Relaxed structures from a DFT study of the aqueous cleavage of the Si-O bond of Si(OH)3-OPO(OH)2 (a cluster model of phosphosilicate glass) by HF with H3O⁺; 3 further explicit waters, its parts already together

They can include metastable forms and fragments. Learned potentials proposed many of the starting structures.

The reactants' complex (1 F, 15 H, 11 O, 1 P and 1 Si atoms, charge +1, singlet), relaxed in B3LYP-D4 in a continuum of water:
29
pbc="F F F"
O 2.081 1.117 0.557
P 1.443 -0.155 1.175
O 1.666 -1.42 0.414
O 2.109 -0.171 2.6
O -0.081 0.092 1.352
Si -1.537 0.814 1.614
O -1.865 0.948 3.196
O -1.327 2.323 1.016
O -2.668 -0.064 0.871
F -1.812 -1.168 -1.324
O -0.346 -2.814 -0.371
O 2.032 -1.023 -2.319
O -0.144 0.28 -2.509
O 0.463 2.368 -1.041
H 0.458 -2.295 -0.011
H 2.071 -1.021 3.074
H -2.21 0.189 3.69
H 2.031 -1.865 -2.801
H -2.431 -0.483 0
H -2.051 2.967 1.067
H -0.78 -3.251 0.383
H -1.03 -2.101 -0.797
H -0.252 2.576 -0.394
H 2.032 -1.262 -1.364
H 0.735 -0.27 -2.48
H -0.859 -0.27 -2.029
H 0.028 1.121 -1.977
H 1.528 1.639 -0.118
H 0.717 3.199 -1.473

The products' complex (1 F, 15 H, 11 O, 1 P and 1 Si atoms, charge +1, singlet), relaxed in B3LYP-D4 in a continuum of water:
29
pbc="F F F"
O 2.143 0.056 1.831
P 0.868 -0.624 1.264
O 0.82 -1.95 2.096
O 1.189 -0.96 -0.236
O -0.401 0.175 1.387
Si -0.223 2.46 -1.581
O -0.917 1.433 -2.656
O -0.926 2.295 -0.142
O 1.38 2.272 -1.601
F -0.582 3.953 -2.067
O -0.98 -1.169 -1.769
O -2.357 -1.217 0.415
O -1.456 -3.317 1.707
O 2.837 2.298 0.698
H -0.011 -2.499 1.982
H 0.398 -1.083 -0.844
H -0.673 1.479 -3.595
H -1.718 -0.571 0.877
H 1.913 2.339 -0.77
H -0.712 1.519 0.441
H -1.038 -0.29 -2.217
H -1.031 -1.847 -2.461
H 2.652 3.066 1.265
H -1.96 -1.274 -0.523
H -2.155 -2.1 0.864
H -1.338 -4.139 1.201
H -1.933 -3.573 2.515
H 2.42 0.932 1.401
H 3.791 2.337 0.515

An intermediate (1 F, 15 H, 11 O, 1 P and 1 Si atoms, charge +1, singlet), relaxed in B3LYP-D4 in a continuum of water:
29
pbc="F F F"
O 1.76 -1.953 -0.153
P 0.711 -1.548 -1.143
O -0.484 -2.57 -1.205
O 1.282 -1.536 -2.614
O 0.126 -0.16 -0.848
Si 0.192 1.506 -1.459
O 1.609 1.747 -0.577
O -1.281 1.737 -0.671
O 0.29 0.899 -3.019
F 0.197 3.115 -2.014
O -2.248 -2.159 0.747
O -1.858 0.364 1.402
O 0.293 0.316 2.933
O 2.329 0.105 1.252
H -1.144 -2.488 -0.455
H 0.977 -0.713 -3.087
H 1.992 2.636 -0.624
H -1.642 0.912 0.555
H 0.401 1.556 -3.723
H -1.639 2.637 -0.702
H -3.157 -2.332 0.448
H -2.119 -2.734 1.522
H 2.106 0.826 0.555
H -2.028 -0.596 1.135
H -1.042 0.366 1.997
H 0.243 -0.431 3.554
H 0.358 1.109 3.493
H 2.171 -0.783 0.751
H 1.605 0.172 1.949

An intermediate (1 F, 15 H, 11 O, 1 P and 1 Si atoms, charge +1, singlet), relaxed in B3LYP-D4 in a continuum of water:
29
pbc="F F F"
O -1.853 0.65 2.494
P -1.193 1.261 1.241
O -0.133 2.297 1.726
O -2.269 2.027 0.443
O -0.513 0.213 0.391
Si 0.082 -1.132 -0.562
O 0.156 -2.074 0.808
O 1.435 -0.121 -0.954
O -1.281 -1.065 -1.515
F 0.798 -2.32 -1.524
O -0.749 -1.457 3.276
O 3.408 -0.709 -2.401
O 1.795 2.33 -0.074
O -3.38 0.628 -1.315
H 0.628 2.428 1.08
H -2.796 1.462 -0.273
H 0.498 -2.971 0.672
H 1.555 0.821 -0.611
H -1.299 -1.697 -2.25
H 3.148 -1.001 -3.29
H 0 -1.297 3.872
H -0.352 -1.755 2.416
H -1.385 -0.209 2.888
H 3.93 -1.444 -2.037
H 2.229 -0.414 -1.56
H 2.694 2.467 0.269
H 1.681 2.99 -0.779
H -4.159 0.151 -0.987
H -2.674 -0.06 -1.441
